Relaxed surfaces of InY3As2Te2 (R-3m)

Miller indices refer to the conventional cell with roughly a = 4.2 Å, c = 43.4 Å. A slab's termination, or an adsorbate's site, needn't be the most stable one. Unless it was free, the lattice is the bulk crystal's, which may come from another functional.

A (0001) slab (4 As, 2 In, 4 Te and 6 Y atoms), relaxed in r2SCAN:
16
Lattice="4.2201 0 0 0 7.3094 0 0 0 30.0928" pbc="T T F"
In 0 7.223 7.987
Te 2.11 1.249 9.871
Te 0 4.833 9.899
Y 2.11 6.088 11.71
Y 0 2.443 11.77
As 0 0.003 13.384
As 2.11 3.652 13.394
Y 2.11 1.218 15.046
Y 0 4.873 15.046
As 0 2.433 16.709
As 2.11 6.094 16.699
Y 0 7.303 18.322
Y 2.11 3.658 18.383
Te 2.11 1.187 20.222
Te 0 4.913 20.193
In 0 2.523 22.106

A (01-15) slab (16 As, 8 In, 16 Te and 24 Y atoms), relaxed in r2SCAN:
64
Lattice="8.4401 0 0 2.11 15.9977 0 0 0 28.8176" pbc="T T F"
In 2.111 15.219 6.979
Te 4.23 13.104 7.511
Te 8.43 13.106 7.514
Y 2.11 11.199 8.521
Y 6.33 11.161 8.524
As 4.223 9.25 9.018
As 8.437 9.249 9.016
Y 2.11 7.386 9.653
Y 6.33 7.379 9.66
As 4.22 5.402 9.894
As 8.441 5.402 9.899
Te 8.44 1.311 10.416
Y 2.112 3.523 10.39
Y 6.328 3.521 10.39
Te 4.22 1.324 10.453
In 4.252 14.624 10.5
In 8.408 14.625 10.501
Te 6.33 12.149 11.331
Te 2.11 12.156 11.348
Y 4.217 9.954 11.88
Y 8.443 9.954 11.88
As 2.11 7.983 12.421
As 6.33 7.985 12.428
Y 4.22 5.963 12.788
Y 8.44 5.962 12.788
As 2.108 3.928 13.181
As 6.332 3.926 13.179
Y 4.22 1.894 13.517
Y 8.44 1.89 13.515
Te 4.219 15.719 13.944
Te 8.441 15.719 13.945
In 2.11 13.214 14.407
In 6.33 13.215 14.41
Te 4.221 10.711 14.874
Te 8.439 10.71 14.873
Y 2.11 8.537 15.301
Y 6.33 8.542 15.303
As 4.222 6.504 15.637
As 8.438 6.505 15.638
Y 2.11 4.469 16.029
Y 6.33 4.47 16.029
As 4.22 2.449 16.397
As 8.44 2.447 16.389
Y 2.113 0.477 16.937
Y 6.327 0.478 16.938
Te 2.11 14.28 17.487
Te 6.33 14.273 17.47
In 4.188 11.805 18.318
In 8.472 11.804 18.316
Y 4.218 6.909 18.428
Y 8.442 6.91 18.428
Te 2.11 9.107 18.364
Te 6.33 9.12 18.402
As 2.111 5.029 18.923
As 6.33 5.03 18.919
Y 4.22 3.045 19.165
Y 8.44 3.052 19.158
As 2.107 1.182 19.8
As 6.334 1.183 19.801
Y 6.33 15.231 20.297
Y 2.11 15.269 20.293
Te 4.21 13.325 21.307
Te 8.45 13.323 21.303
In 6.329 11.21 21.839

A (01-18) slab (8 As, 4 In, 8 Te and 12 Y atoms), relaxed in r2SCAN with the first 16 atoms held:
32
Lattice="4.2201 0 0 0 17.7146 0 0 0 24.9176" pbc="T T F"
Y 2.11 6.903 10.702
Te 0 9.139 10.716
As 0 4.878 10.827
Y 2.11 2.825 10.933
In 2.11 11.683 10.933
As 0 0.772 11.039
Te 0 14.226 11.15
Y 2.11 16.462 11.164
Y 0 4.893 13.754
Te 2.11 7.128 13.768
As 2.11 2.868 13.878
Y 0 0.815 13.985
In 0 9.672 13.985
As 2.11 16.476 14.091
Te 2.11 12.216 14.202
Y 0 14.451 14.216
Te 2.11 11.034 7.44
As 2.11 6.822 7.77
Y 0 8.866 7.767
In 0 13.578 7.8
As 2.11 2.787 7.987
Y 0 4.813 8.016
Te 2.11 16.351 8.021
Y 0 0.817 8.218
Y 2.11 2.823 16.699
As 0 0.853 16.931
Te 0 5.003 16.897
Y 2.11 16.542 16.901
In 2.11 7.776 17.118
As 0 14.533 17.148
Y 2.11 12.489 17.151
Te 0 10.32 17.477

A (01-15) slab (8 As, 4 In, 8 Te and 12 Y atoms), relaxed in r2SCAN with the first 11 atoms held:
32
Lattice="4.2201 0 0 2.11 15.9977 0 0 0 28.5454" pbc="T T F"
As 2.11 7.907 12.223
Y 4.22 5.912 12.719
As 2.11 3.917 13.215
Y 4.22 1.952 13.724
Te 4.22 15.753 14.137
In 2.11 13.215 14.409
Te 4.22 10.676 14.681
Y 2.11 8.479 15.094
As 4.22 6.515 15.603
Y 2.11 4.52 16.099
As 4.22 2.525 16.595
Te 4.22 12.527 6.839
In 2.11 14.412 8.086
Y 2.11 10.776 8.247
As 4.22 8.97 8.837
Y 2.11 7.142 9.531
As 4.22 5.201 9.846
Y 2.11 3.4 10.476
Te 4.22 1.229 10.676
Te 2.11 12.04 10.975
In 4.22 14.821 10.974
Y 4.22 9.881 11.695
Y 2.11 0.547 17.136
Te 2.11 14.312 17.503
Te 2.11 9.207 18.149
Y 4.22 7.038 18.388
In 4.22 11.95 18.548
As 2.11 5.155 18.959
Y 4.22 3.166 19.334
As 2.11 1.281 19.929
Y 2.11 15.253 20.377
Te 4.22 13.34 21.28

A (01-12) slab (6 As, 3 In, 6 Te and 9 Y atoms), relaxed in r2SCAN:
24
Lattice="4.2201 0 0 0 14.9921 0 0 0 28.0495" pbc="T T F"
Te 0 11.199 7.118
Y 2.11 9.698 8.62
In 0 13.19 9.345
As 0 7.932 9.612
Y 2.11 6.266 10.621
Te 2.11 11.429 11.112
As 0 4.403 11.396
Y 0 9.379 12.146
Y 2.11 2.721 12.37
Te 0 0.638 13.118
As 2.11 7.574 13.117
Y 0 5.714 14.025
In 2.11 13.21 14.025
As 2.11 3.854 14.932
Te 0 10.79 14.932
Y 2.11 8.707 15.68
Y 0 2.049 15.904
As 0 7.026 16.654
Te 2.11 0 16.937
Y 2.11 5.162 17.429
As 0 3.496 18.437
In 0 13.23 18.704
Y 2.11 1.73 19.429
Te 0 0.229 20.931

A (0 1 -1 11) slab (16 As, 8 In, 16 Te and 24 Y atoms), relaxed in r2SCAN with the first 26 atoms held:
64
Lattice="8.4401 0 0 2.11 19.96 0 0 0 26.1343" pbc="T T F"
Y 2.11 2.234 11.318
Y 6.33 2.234 11.318
As 4.22 4.254 11.504
As 8.44 4.254 11.504
Y 2.11 6.3 11.713
Y 6.33 6.3 11.713
As 4.22 8.345 11.922
As 8.44 8.345 11.922
Y 2.11 10.365 12.108
Y 6.33 10.365 12.108
Te 4.22 12.572 12.464
Te 8.44 12.572 12.464
In 2.11 15.053 13.067
In 6.33 15.053 13.067
Te 4.22 17.533 13.67
Te 8.44 17.533 13.67
Y 2.11 19.74 14.026
Y 6.33 19.74 14.026
As 2.11 1.801 14.213
As 6.33 1.801 14.213
Y 4.22 3.846 14.421
Y 8.44 3.846 14.421
As 2.11 5.891 14.63
As 6.33 5.891 14.63
Y 4.22 7.911 14.817
Y 8.44 7.911 14.817
In 8.441 0.401 7.834
Te 2.121 2.636 8.175
Te 6.319 2.634 8.177
Y 8.439 4.734 8.725
Y 4.221 4.758 8.73
As 2.114 6.72 8.797
As 6.326 6.72 8.79
Y 4.22 8.711 9.139
Y 8.44 8.704 9.138
As 2.109 10.732 9.182
As 6.331 10.729 9.207
Te 6.33 14.922 9.387
Y 4.216 12.733 9.51
Y 8.444 12.732 9.51
Te 2.11 14.936 9.489
In 4.261 17.304 10.165
In 8.399 17.305 10.166
Te 8.44 0.048 10.967
Te 4.22 0.071 10.985
Te 2.11 10.074 15.149
Te 6.33 10.097 15.168
In 4.179 12.801 15.969
In 8.482 12.8 15.968
Te 6.33 15.169 16.645
Y 4.225 17.372 16.625
Y 8.436 17.373 16.625
Te 2.11 15.183 16.747
As 2.109 19.376 16.927
Y 2.11 1.434 16.995
Y 6.33 1.441 16.996
As 6.331 19.373 16.952
As 4.216 3.425 17.337
As 8.444 3.425 17.344
Y 2.109 5.387 17.404
Y 6.331 5.411 17.409
Te 4.209 7.509 17.96
Te 8.451 7.511 17.957
In 6.329 9.745 18.3
